Relaxed structures from a DFT study of C at the asymmetric 52.2° grain boundary (3 -4 0)/(2 -11 10) (Σ75) in bcc W

They can include metastable forms and reference structures, such as a clean host or a free molecule. Learned potentials proposed many of the starting structures, and made any amorphous part.

A form of the boundary (8 C and 292 W atoms), relaxed in r2SCAN:
300
Lattice="9.507 0 0.0026 -3.169 15.8449 -0.0066 1.797 2.0057 31.5053" pbc="T T T"
W 0.805 6.817 0.16
W 3.972 6.818 0.16
W 7.141 6.816 0.16
W -0.768 4.597 0.466
W 2.4 4.599 0.466
W 5.57 4.599 0.466
W 0.808 2.366 0.766
W 3.98 2.368 0.768
W 7.149 2.373 0.767
W 2.372 0.157 1.111
W 5.547 0.157 1.115
W 8.711 0.159 1.117
W -2.405 13.798 1.445
W 0.764 13.798 1.439
W 3.935 13.792 1.443
W -0.828 11.571 1.747
W 2.345 11.568 1.748
W 5.514 11.579 1.748
W 0.782 9.337 2.049
W 3.951 9.336 2.067
W 7.106 9.337 2.06
W -0.772 7.127 2.395
W 2.393 7.124 2.401
W 5.562 7.132 2.406
W 0.83 4.918 2.675
W 3.997 4.933 2.68
W 7.172 4.929 2.68
W 2.41 2.686 2.955
W 5.583 2.689 2.953
W 8.744 2.679 2.97
W 7.115 0.458 3.341
W 0.774 0.463 3.36
W 3.945 0.455 3.352
W -0.844 14.128 3.674
W 2.324 14.119 3.669
W 5.494 14.14 3.683
W 0.725 11.905 3.926
W 3.901 11.904 3.944
W 7.059 11.917 3.942
W -0.842 9.634 4.217
W 2.389 9.624 4.255
W 5.513 9.669 4.266
W 0.842 7.395 4.655
W 4.006 7.433 4.701
W 7.182 7.423 4.684
W -0.698 5.222 4.902
W 2.455 5.238 4.914
W 5.645 5.235 4.906
W 0.893 2.973 5.076
W 4.044 3.027 5.072
W 7.202 2.985 5.087
W 2.393 0.769 5.627
W 5.467 0.763 5.601
W 8.586 0.756 5.693
W 0.657 14.386 6.012
W 3.78 14.439 5.972
W 7.019 14.529 5.997
W 2.215 12.185 6.094
W -0.941 12.254 6.122
W 5.402 12.292 6.11
W 0.686 9.925 6.222
W 7.08 9.966 6.358
W 3.946 10.011 6.488
W 5.549 7.865 6.939
C 4.021 1.619 6.97
W -0.7 7.717 7.111
W 8.961 3.041 7.172
W 5.771 3.054 7.229
W 2.612 3.188 7.192
W 0.947 5.33 7.179
W 4.212 5.417 7.169
W 7.316 5.414 7.154
W 2.464 7.535 7.173
C 5.858 6.321 8.345
W 1.972 10.126 8.321
C 3.774 8.817 8.45
W -0.771 10.681 8.362
W 6.079 11.392 8.404
W 3.508 12.336 8.367
W 0.797 12.95 8.438
W 5.05 14.481 8.417
C 7.538 8.808 8.461
W -1.856 13.595 8.451
W 2.333 15.164 8.537
W -0.36 15.947 8.52
W 9.684 0.828 8.692
W 7.044 1.491 8.995
W 4.245 2.252 9.212
W 1.465 3.097 9.414
W 8.389 3.926 9.448
W 5.75 4.555 9.53
W 3.037 5.237 9.543
W 0.503 6.125 9.647
W 7.46 6.852 9.71
W 4.734 7.418 9.75
W 2.192 8.173 10.079
W -0.33 8.935 10.188
W 6.553 9.641 10.274
W 3.952 10.364 10.294
W 1.257 11.242 10.543
W -1.389 11.95 10.604
W 5.466 12.677 10.646
W 2.838 13.453 10.724
W 0.166 14.178 10.778
W 7.033 14.906 10.837
W 4.392 15.633 10.969
W 1.711 16.341 11.088
W 2.212 1.233 11.228
W 9.054 1.978 11.355
W 6.407 2.711 11.477
W 3.738 3.461 11.598
W 1.083 4.231 11.739
W 7.956 4.965 11.809
W 5.33 5.686 11.906
W 2.713 6.418 12.011
W 0.084 7.157 12.154
W 6.954 7.888 12.218
W 4.345 8.637 12.32
W 1.724 9.389 12.466
W -0.922 10.133 12.567
W 5.95 10.871 12.651
W 3.335 11.618 12.744
W 0.685 12.377 12.864
W 7.544 13.122 12.946
W 4.906 13.849 13.029
W 2.257 14.582 13.14
W -0.395 15.32 13.232
W 6.457 16.048 13.341
W 6.974 0.938 13.459
W 4.324 1.673 13.577
W 1.668 2.407 13.69
W 8.527 3.148 13.805
W 5.884 3.887 13.907
W 3.246 4.628 14.019
W 0.606 5.371 14.131
W 7.47 6.107 14.237
W 4.838 6.848 14.336
W 2.214 7.591 14.448
W -0.423 8.329 14.546
W 6.45 9.077 14.651
W 3.825 9.82 14.751
W 1.189 10.566 14.861
W 8.054 11.308 14.958
W 5.419 12.052 15.057
W 2.784 12.791 15.163
W 0.139 13.532 15.271
W 7.002 14.27 15.368
W 4.356 15.005 15.481
W 1.708 15.738 15.587
W -0.941 16.473 15.699
W 9.084 1.366 15.807
W 6.435 2.102 15.918
W 3.788 2.834 16.025
W 1.142 3.569 16.137
W 8.005 4.308 16.234
W 5.359 5.049 16.343
W 2.724 5.787 16.448
W 0.09 6.531 16.547
W 6.955 7.274 16.645
W 4.319 8.02 16.755
W 1.693 8.763 16.854
W 8.567 9.51 16.96
W 5.929 10.248 17.057
W 3.306 10.991 17.17
W 0.674 11.732 17.268
W 7.537 12.469 17.375
W 4.898 13.212 17.487
W 2.26 13.952 17.598
W -0.383 14.691 17.701
W 6.476 15.432 17.816
W 3.82 16.166 17.929
W 1.17 16.901 18.047
W 1.686 1.791 18.164
W 8.539 2.52 18.274
W 5.887 3.257 18.366
W 3.238 3.99 18.477
W 0.6 4.718 18.56
W 7.459 5.462 18.641
W 4.809 6.221 18.761
W 2.194 6.968 18.854
W 9.066 7.706 18.939
W 6.42 8.45 19.039
W 3.798 9.202 19.186
W 1.19 9.952 19.287
W 8.06 10.682 19.352
W 5.431 11.421 19.494
W 2.814 12.154 19.599
W 0.187 12.874 19.697
W 7.06 13.608 19.766
W 4.406 14.378 19.908
W 1.737 15.128 20.028
W -0.91 15.862 20.15
W 5.931 16.607 20.277
W 6.433 1.498 20.417
W 3.752 2.206 20.536
W 1.111 2.933 20.669
W 7.977 3.662 20.727
W 5.306 4.387 20.782
W 2.677 5.162 20.859
W 9.533 5.889 20.902
W 6.886 6.597 20.962
W 4.192 7.475 21.212
W 1.591 8.198 21.232
W 8.474 8.904 21.318
W 5.952 9.666 21.426
W 3.41 10.421 21.755
W 0.684 10.988 21.796
W 7.641 11.714 21.858
W 5.107 12.602 21.962
W 2.394 13.284 21.975
W -0.245 13.913 22.058
W 6.679 14.743 22.091
W 3.899 15.588 22.293
W 1.1 16.349 22.51
W -1.54 17.011 22.814
W 8.504 1.892 22.985
W 5.81 2.675 22.968
C 0.606 9.031 23.044
W 3.094 3.358 23.088
W 10 4.244 23.054
W 7.346 4.889 23.068
W 4.636 5.503 23.139
W 2.065 6.447 23.102
W 8.915 7.159 23.144
C 4.37 9.022 23.056
W 6.171 7.713 23.184
C 2.286 11.518 23.161
W 5.68 10.304 24.333
W 3.932 12.422 24.337
W 7.196 12.509 24.327
W 5.532 14.652 24.313
W -0.817 14.798 24.333
W 2.373 14.786 24.277
W 8.843 10.123 24.394
W 0.827 12.425 24.352
C 4.123 16.22 24.536
W 2.595 9.974 24.566
W 4.198 7.829 25.017
W 1.064 7.873 25.147
W 7.457 7.914 25.283
W 2.742 5.547 25.396
W 9.085 5.586 25.383
W 5.928 5.655 25.412
W 1.125 3.31 25.509
W 4.363 3.4 25.533
W 7.487 3.453 25.494
W -0.442 17.084 25.813
W 2.677 17.076 25.904
W 5.75 17.071 25.878
W 4.1 14.812 26.434
W 0.942 14.854 26.418
W 7.251 14.867 26.429
W -0.665 12.617 26.601
W 2.498 12.604 26.599
W 5.688 12.601 26.591
W 0.961 10.416 26.822
W 4.138 10.407 26.805
W 7.302 10.444 26.851
W 2.631 8.17 27.239
W 5.755 8.215 27.251
W 8.985 8.205 27.288
W 1.085 5.922 27.564
W 4.242 5.935 27.562
W 7.419 5.934 27.58
W 2.649 3.699 27.822
W 5.819 3.72 27.837
W 8.988 3.711 27.831
W 7.369 17.376 28.145
W 1.029 17.381 28.165
W 4.198 17.384 28.153
W -0.6 15.161 28.535
W 2.561 15.15 28.552
W 5.733 15.153 28.551
W 0.972 12.911 28.826
W 4.147 12.906 28.826
W 7.313 12.922 28.83
W 2.582 10.707 29.099
W 5.751 10.715 29.105
W 8.916 10.712 29.11
W 1.037 8.502 29.446
W 4.193 8.503 29.438
W 7.361 8.503 29.457
W 2.63 6.26 29.757
W 5.799 6.272 29.757
W 8.972 6.269 29.759
W 4.209 4.047 30.063
W 7.38 4.042 30.066
W 10.549 4.041 30.061
W -0.567 17.68 30.388
W 2.597 17.683 30.391
W 5.772 17.682 30.394
W 0.995 15.467 30.739
W 4.164 15.471 30.737
W 7.336 15.474 30.739
W 2.574 13.24 31.039
W 5.744 13.24 31.039
W 8.912 13.242 31.039
W 1.003 11.023 31.345
W 4.172 11.021 31.346
W 7.339 11.023 31.346

The clean boundary (292 W atoms), relaxed in r2SCAN:
292
Lattice="9.507 0 -0.0017 -3.169 15.8449 0.0006 1.6995 1.8646 31.3923" pbc="T T T"
W 0.808 6.817 0.158
W 3.973 6.818 0.154
W 7.144 6.817 0.158
W -0.764 4.593 0.464
W 2.404 4.595 0.457
W 5.574 4.596 0.46
W 0.812 2.363 0.761
W 3.986 2.365 0.758
W 7.149 2.365 0.762
W 2.376 0.159 1.112
W 5.541 0.155 1.127
W 8.706 0.158 1.118
W -2.412 13.801 1.445
W 0.759 13.804 1.445
W 3.924 13.796 1.455
W -0.836 11.573 1.747
W 2.338 11.572 1.759
W 5.503 11.577 1.754
W 0.787 9.334 2.056
W 3.953 9.336 2.066
W 7.105 9.337 2.052
W -0.763 7.123 2.391
W 2.407 7.119 2.399
W 5.572 7.131 2.395
W 0.841 4.922 2.661
W 4.013 4.927 2.659
W 7.182 4.926 2.666
W 2.422 2.683 2.938
W 5.59 2.684 2.953
W 8.74 2.676 2.958
W 0.754 0.463 3.353
W 3.937 0.462 3.377
W 7.088 0.461 3.377
W -0.862 14.134 3.677
W 2.3 14.142 3.702
W 5.47 14.138 3.684
W 0.713 11.914 3.923
W 7.047 11.915 3.937
W 3.886 11.89 3.953
W -0.839 9.632 4.197
W 2.4 9.614 4.265
W 5.514 9.644 4.28
W 0.86 7.397 4.681
W 4.027 7.416 4.665
W 7.202 7.407 4.659
W -0.672 5.226 4.908
W 2.499 5.224 4.901
W 5.669 5.25 4.885
W 0.913 3.001 5.031
W 4.087 3.008 5.05
W 7.229 3.002 5.082
W 2.243 0.785 5.608
W 8.538 0.742 5.699
W 5.396 0.756 5.828
W 3.741 14.416 5.992
W 0.593 14.455 6.018
W 6.957 14.494 5.994
W -0.984 12.248 6.107
W 2.193 12.175 6.085
W 5.374 12.266 6.104
W 0.673 9.949 6.204
W 7.08 9.921 6.343
W 3.98 9.91 6.515
W 5.75 7.697 7.023
W 9.035 3.01 7.123
W 4.249 5.415 7.129
W 2.584 7.547 7.136
W -0.568 7.723 7.105
W 2.749 3.028 7.152
W 5.896 3.292 7.232
W 1.051 5.299 7.158
W 7.439 5.514 7.195
W 1.901 9.968 8.304
W -0.84 10.601 8.334
W 6.033 11.315 8.381
W 3.441 12.211 8.367
W 0.732 12.841 8.401
W -1.916 13.547 8.425
W 4.989 14.397 8.41
W 2.266 15.09 8.492
W -0.389 15.869 8.498
W 9.639 0.769 8.667
W 6.959 1.437 8.892
W 4.259 2.146 9.141
W 1.476 3.033 9.325
W 8.353 3.835 9.391
W 5.718 4.513 9.497
W 3.051 5.235 9.477
W 0.435 6.044 9.6
W 7.313 6.744 9.638
W 4.723 7.429 9.641
W 2.157 8.103 10.039
W -0.437 8.847 10.137
W 6.434 9.549 10.181
W 3.847 10.357 10.328
W 1.191 11.156 10.513
W -1.447 11.867 10.571
W 5.421 12.619 10.612
W 2.775 13.382 10.683
W 0.114 14.105 10.735
W 6.982 14.842 10.802
W 4.338 15.575 10.906
W 1.665 16.271 11.041
W 2.169 1.172 11.171
W 9.015 1.917 11.286
W 6.365 2.649 11.406
W 3.698 3.395 11.533
W 1.046 4.16 11.658
W 7.908 4.902 11.752
W 5.268 5.642 11.825
W 2.65 6.35 11.956
W 0.011 7.09 12.091
W 6.892 7.826 12.155
W 4.277 8.569 12.267
W 1.652 9.317 12.426
W -0.988 10.062 12.518
W 5.902 10.8 12.603
W 3.281 11.559 12.71
W 0.627 12.314 12.822
W 7.489 13.054 12.901
W 4.85 13.787 12.989
W 2.201 14.52 13.091
W -0.451 15.257 13.185
W 6.407 15.987 13.285
W 6.924 0.872 13.397
W 4.277 1.612 13.513
W 1.618 2.347 13.628
W 8.476 3.083 13.735
W 5.831 3.825 13.843
W 3.193 4.562 13.955
W 0.549 5.303 14.069
W 7.41 6.042 14.172
W 4.782 6.783 14.268
W 2.154 7.523 14.392
W -0.482 8.262 14.493
W 6.39 9.009 14.592
W 3.768 9.756 14.699
W 1.132 10.504 14.812
W 7.999 11.246 14.911
W 5.363 11.989 15.014
W 2.726 12.729 15.121
W 0.083 13.471 15.224
W 6.944 14.207 15.323
W 4.298 14.941 15.43
W 1.652 15.676 15.536
W -0.995 16.41 15.642
W 9.027 1.3 15.75
W 6.38 2.034 15.857
W 3.733 2.769 15.963
W 1.088 3.502 16.07
W 7.949 4.239 16.169
W 5.306 4.98 16.272
W 2.669 5.721 16.379
W 0.033 6.464 16.481
W 6.899 7.206 16.58
W 4.264 7.953 16.693
W 1.642 8.701 16.801
W 8.513 9.447 16.9
W 5.877 10.186 17.001
W 3.25 10.926 17.125
W 0.622 11.667 17.22
W 7.483 12.407 17.323
W 4.839 13.147 17.438
W 2.201 13.885 17.55
W -0.444 14.627 17.658
W 6.413 15.363 17.764
W 3.755 16.098 17.88
W 1.108 16.837 17.995
W 1.625 1.722 18.108
W 8.483 2.452 18.208
W 5.831 3.19 18.302
W 3.182 3.922 18.404
W 0.543 4.655 18.492
W 7.405 5.395 18.571
W 4.751 6.151 18.683
W 2.13 6.91 18.789
W 9.02 7.648 18.874
W 6.38 8.393 18.967
W 3.755 9.141 19.125
W 1.14 9.884 19.237
W 8.021 10.62 19.301
W 5.381 11.359 19.437
W 2.764 12.068 19.568
W 0.124 12.807 19.641
W 6.986 13.549 19.734
W 4.334 14.315 19.86
W 1.667 15.06 19.987
W -0.983 15.793 20.107
W 5.863 16.537 20.222
W 6.367 1.438 20.352
W 3.694 2.135 20.487
W 1.05 2.868 20.591
W 7.918 3.605 20.657
W 5.257 4.328 20.71
W 2.611 5.091 20.781
W 9.479 5.842 20.821
W 6.841 6.554 20.88
W 4.185 7.353 21.065
W 1.598 8.161 21.212
W 8.468 8.863 21.256
W 5.875 9.607 21.354
W 3.308 10.281 21.752
W 0.718 10.965 21.755
W 7.597 11.666 21.792
W 4.981 12.475 21.916
W 2.314 13.197 21.896
W -0.321 13.875 22.002
W 6.556 14.676 22.068
W 3.773 15.563 22.252
W 1.073 16.273 22.5
W -1.607 16.94 22.726
W 8.421 1.841 22.894
W 5.766 2.619 22.901
W 3.043 3.312 22.983
W 9.948 4.163 22.967
W 7.3 4.868 22.991
W 4.59 5.499 23.025
W 1.999 6.394 23.012
W 8.871 7.109 23.059
W 6.131 7.742 23.088
W 0.593 12.196 24.197
W 6.981 12.411 24.235
W 2.135 14.418 24.161
W 5.283 14.682 24.241
W 8.6 9.987 24.288
W 5.448 10.163 24.256
W 3.783 12.295 24.264
W -1.003 14.699 24.27
W 2.282 10.013 24.37
W 4.052 7.799 24.877
W 0.952 7.789 25.049
W 7.359 7.761 25.189
W 2.658 5.443 25.289
W 5.839 5.535 25.308
W 9.016 5.461 25.285
W 1.075 3.216 25.399
W 4.291 3.294 25.401
W 7.439 3.255 25.375
W 2.636 16.953 25.564
W -0.506 16.968 25.694
W 5.789 16.924 25.784
W 0.803 14.708 26.31
W 3.945 14.702 26.343
W 7.119 14.708 26.361
W 2.363 12.46 26.507
W 5.533 12.485 26.492
W 8.704 12.483 26.485
W 0.83 10.303 26.734
W 4.005 10.294 26.727
W 7.172 10.313 26.712
W 2.518 8.066 27.113
W 5.632 8.096 27.128
W 8.871 8.078 27.195
W 4.146 5.819 27.44
W 0.985 5.795 27.455
W 7.319 5.795 27.469
W 2.561 3.571 27.709
W 5.732 3.568 27.69
W 8.894 3.576 27.716
W 0.944 17.249 28.016
W 4.095 17.247 28.016
W 7.278 17.246 28.039
W -0.708 15.034 28.435
W 2.442 15.026 28.439
W 5.61 15.026 28.455
W 0.85 12.783 28.727
W 4.019 12.782 28.733
W 7.191 12.787 28.732
W 2.459 10.579 28.997
W 5.625 10.59 28.994
W 8.795 10.587 29.002
W 0.927 8.372 29.341
W 4.079 8.374 29.326
W 7.245 8.375 29.336
W 2.529 6.133 29.639
W 5.693 6.138 29.633
W 8.868 6.136 29.646
W 4.108 3.913 29.937
W 7.273 3.906 29.948
W 10.444 3.908 29.947
W -0.674 17.552 30.275
W 2.491 17.554 30.266
W 5.656 17.55 30.28
W 0.882 15.345 30.63
W 4.046 15.345 30.635
W 7.22 15.347 30.632
W 2.458 13.113 30.933
W 5.628 13.114 30.936
W 8.796 13.116 30.929
W 0.888 10.892 31.235
W 4.059 10.892 31.238
W 7.223 10.892 31.234

The guest in the perfect crystal (1 C and 144 W atoms), relaxed in r2SCAN:
145
Lattice="14.4354 0 0 -3.3045 14.0521 0 -6.0872 -6.6128 11.296" pbc="T T T"
W 0.031 0.002 0.028
W -0.389 3.182 0.292
W 2.438 6.662 0.307
W 5.218 10.165 0.314
W 8.01 13.677 0.316
W 10.944 2.76 0.626
W -0.705 6.266 0.621
W 2.099 9.767 0.623
W 4.867 13.298 0.629
W 7.816 2.378 0.941
W 10.596 5.888 0.937
W -1.04 9.324 0.931
W 1.741 12.896 0.939
W -1.356 12.194 1.219
W 4.691 2.025 1.256
W 7.474 5.514 1.253
W 10.247 9.002 1.254
C 1.736 0.054 1.411
W 1.524 1.967 1.604
W 4.355 5.159 1.569
W 7.129 8.647 1.57
W 9.912 12.136 1.567
W 12.862 1.266 1.884
W 1.207 4.837 1.892
W 4.007 8.273 1.886
W 6.786 11.783 1.882
W 9.736 0.863 2.194
W -1.932 4.394 2.2
W 0.872 7.895 2.202
W 3.658 11.401 2.197
W 6.592 0.484 2.507
W 9.384 3.996 2.509
W -2.271 7.499 2.515
W 0.556 10.98 2.531
W 3.441 0.107 2.795
W 6.262 3.624 2.824
W 9.035 7.127 2.827
W -2.632 10.589 2.85
W 0.371 -0.267 3.104
W 5.916 6.759 3.143
W 8.688 10.26 3.141
W 3.153 3.294 3.168
W 11.663 -0.651 3.445
W -0.035 2.906 3.486
W 2.788 6.391 3.463
W 5.567 9.89 3.455
W 8.523 -1.029 3.762
W 11.294 2.484 3.765
W -0.357 6.005 3.776
W 2.447 9.504 3.778
W 5.389 -1.41 4.076
W 8.168 2.101 4.075
W -3.491 5.616 4.086
W -0.697 9.11 4.091
W 2.26 -1.812 4.39
W 5.038 1.727 4.388
W 7.822 5.237 4.395
W -3.84 8.738 4.407
W -0.872 -2.17 4.705
W 1.907 1.37 4.707
W 4.703 4.871 4.718
W 7.476 8.372 4.716
W 10.435 -2.544 5.018
W -1.219 0.969 5.015
W 1.562 4.502 5.036
W 4.352 7.996 5.034
W 7.306 -2.924 5.334
W 10.086 0.588 5.326
W -1.58 4.111 5.348
W 1.218 7.617 5.346
W 6.951 0.208 5.639
W 9.733 3.721 5.645
W 4.174 -3.308 5.653
W -1.922 7.234 5.66
W 3.817 -0.169 5.942
W 6.606 3.342 5.96
W -5.051 6.854 5.969
W -2.267 10.364 5.969
W 0.693 -0.547 6.257
W 3.475 2.97 6.278
W 6.261 6.48 6.287
W -5.396 9.989 6.28
W -2.434 -0.927 6.58
W 0.343 2.592 6.592
W 3.132 6.106 6.601
W 5.913 9.613 6.597
W 8.868 -1.306 6.895
W -2.785 2.206 6.898
W -0.005 5.727 6.913
W 2.782 9.234 6.91
W 5.733 -1.686 7.209
W 8.52 1.822 7.205
W -3.135 5.342 7.221
W -0.353 8.855 7.224
W 2.603 -2.065 7.522
W 5.384 1.443 7.518
W 8.172 4.956 7.527
W -3.486 8.475 7.539
W -0.524 -2.441 7.839
W 2.254 1.069 7.832
W 5.04 4.579 7.841
W -6.613 8.095 7.862
W -0.869 0.694 8.149
W -3.653 -2.816 8.15
W 1.909 4.206 8.159
W 4.699 7.717 8.177
W 7.646 -3.196 8.466
W -3.998 0.314 8.459
W -1.218 3.828 8.473
W 1.565 7.34 8.48
W 4.514 -3.58 8.785
W 7.297 -0.069 8.773
W -4.341 3.438 8.771
W -1.571 6.96 8.793
W 1.385 -3.96 9.101
W 4.163 -0.448 9.085
W 6.954 3.046 9.083
W -4.701 6.579 9.104
W -1.744 -4.334 9.414
W 1.039 -0.824 9.403
W 3.812 2.677 9.401
W 6.609 6.178 9.411
W -4.875 -4.692 9.728
W -2.08 -1.19 9.711
W 0.693 2.311 9.724
W 3.477 5.821 9.731
W 6.431 -5.094 10.043
W -5.223 -1.561 10.027
W -2.429 1.932 10.033
W 0.347 5.447 10.044
W 6.068 -1.956 10.341
W -5.563 1.543 10.343
W 3.297 -5.474 10.357
W -2.779 5.065 10.354
W -5.885 4.642 10.632
W 0.157 -5.853 10.674
W 2.948 -2.342 10.664
W 5.727 1.157 10.656
W -2.987 -6.237 11.015
W -0.173 -2.711 10.978
W 2.599 0.789 10.975
W 5.363 4.254 10.951
W -3.288 -3.04 11.269
W -0.52 0.422 11.292
W 2.253 3.924 11.295

The guest in the perfect crystal (1 C and 143 W atoms), relaxed in r2SCAN:
144
Lattice="14.4354 0 0 -3.3045 14.0521 0 -6.0872 -6.6128 11.296" pbc="T T T"
W 2.775 3.5 0.002
W 5.557 7.025 0.005
W 8.337 10.542 0.003
W -0.386 3.131 0.318
W 2.424 6.642 0.315
W 5.21 10.157 0.319
W 8.023 13.677 0.314
W 10.95 2.754 0.63
W -0.706 6.269 0.629
W 2.076 9.78 0.63
W 4.876 13.294 0.632
W 7.826 2.381 0.947
W 10.6 5.893 0.944
W -1.056 9.422 0.945
W 1.762 12.899 0.959
W -1.465 12.619 1.189
W 4.712 2.018 1.277
W 7.472 5.515 1.261
W 10.25 9.02 1.257
W 1.509 1.541 1.486
W 4.339 5.132 1.572
W 7.123 8.647 1.573
W 9.899 12.162 1.569
W 12.857 1.236 1.882
W 1.211 4.736 1.883
W 3.99 8.264 1.886
W 6.77 11.777 1.889
W 9.728 0.86 2.201
W -1.921 4.381 2.198
W 0.859 7.886 2.196
W 3.649 11.394 2.206
W 6.61 0.484 2.519
W 9.389 3.997 2.514
W -2.27 7.512 2.51
W 0.506 11.029 2.506
W 3.467 0.105 2.813
W 6.26 3.624 2.835
W 9.033 7.134 2.831
W -2.626 10.652 2.82
W 0.308 -0.278 3.143
W 3.117 3.229 3.133
W 5.904 6.751 3.148
W 8.689 10.273 3.136
W -0.014 2.852 3.445
W 11.642 -0.654 3.454
W 2.771 6.368 3.451
W 5.56 9.883 3.463
W 8.515 -1.034 3.775
W 11.303 2.474 3.761
W -0.358 5.993 3.764
W 2.425 9.506 3.764
W 5.382 -1.41 4.084
W 8.173 2.105 4.088
W -3.489 5.613 4.082
W -0.709 9.134 4.075
W 2.25 -1.788 4.375
W 5.037 1.723 4.398
W 7.816 5.238 4.402
W -3.834 8.753 4.392
W -0.881 -2.17 4.716
W 1.905 1.345 4.689
W 4.683 4.855 4.709
W 7.471 8.37 4.717
W 10.426 -2.549 5.028
W -1.226 0.964 5.03
W 1.552 4.47 5.019
W 4.339 7.989 5.029
W 7.295 -2.927 5.34
W 10.081 0.583 5.339
W -1.574 4.095 5.331
W 1.209 7.611 5.331
W 4.163 -3.303 5.648
W -1.918 7.233 5.645
W 6.949 0.209 5.654
W 9.729 3.721 5.655
W 3.817 -0.168 5.957
W 6.594 3.346 5.973
W -5.052 6.855 5.966
W -2.268 10.37 5.959
W 0.687 -0.549 6.272
W 3.468 2.965 6.277
W 6.255 6.475 6.297
W -5.403 9.988 6.277
W -2.447 -0.932 6.597
W 0.339 2.583 6.59
W 3.12 6.095 6.583
W 5.906 9.608 6.612
W 8.858 -1.314 6.914
W -2.795 2.204 6.904
W -0.002 5.717 6.903
W 2.772 9.23 6.897
W 5.733 -1.688 7.222
W 8.51 1.829 7.225
W -3.132 5.335 7.213
W -0.35 8.851 7.216
W 2.604 -2.062 7.525
W 5.381 1.448 7.533
W 8.161 4.968 7.544
W -3.476 8.476 7.525
W -0.525 -2.438 7.842
W 2.25 1.073 7.84
W 5.028 4.588 7.855
W -6.616 8.094 7.862
W -3.665 -2.834 8.17
W -0.879 0.688 8.162
W 1.911 4.21 8.166
W 4.658 7.712 8.164
W 7.639 -3.21 8.481
W -4.011 0.307 8.478
W -1.219 3.821 8.471
W 1.559 7.336 8.475
W 4.523 -3.588 8.792
W 7.293 -0.063 8.791
W -4.355 3.443 8.792
W -1.566 6.957 8.784
W 1.395 -3.955 9.098
W 4.165 -0.449 9.099
W 6.947 3.085 9.106
W -4.68 6.564 9.08
W -1.725 -4.316 9.396
W 1.037 -0.822 9.414
W 3.816 2.682 9.414
W -7.883 6.268 9.508
W -2.097 -1.205 9.731
W 0.689 2.309 9.731
W 3.465 5.824 9.734
W -4.907 -4.81 9.807
W 6.427 -5.102 10.046
W -5.226 -1.601 10.043
W -2.445 1.928 10.044
W 0.336 5.442 10.045
W 3.303 -5.475 10.356
W 6.076 -1.955 10.358
W -5.575 1.551 10.359
W -2.782 5.058 10.357
W 0.211 -5.849 10.666
W 2.955 -2.341 10.671
W 5.729 1.181 10.671
W -5.925 4.698 10.673
W -2.71 -6.203 10.96
W -0.171 -2.713 10.985
W 2.599 0.793 10.983
W 5.351 4.305 10.988
C -4.8 -6.455 11.168
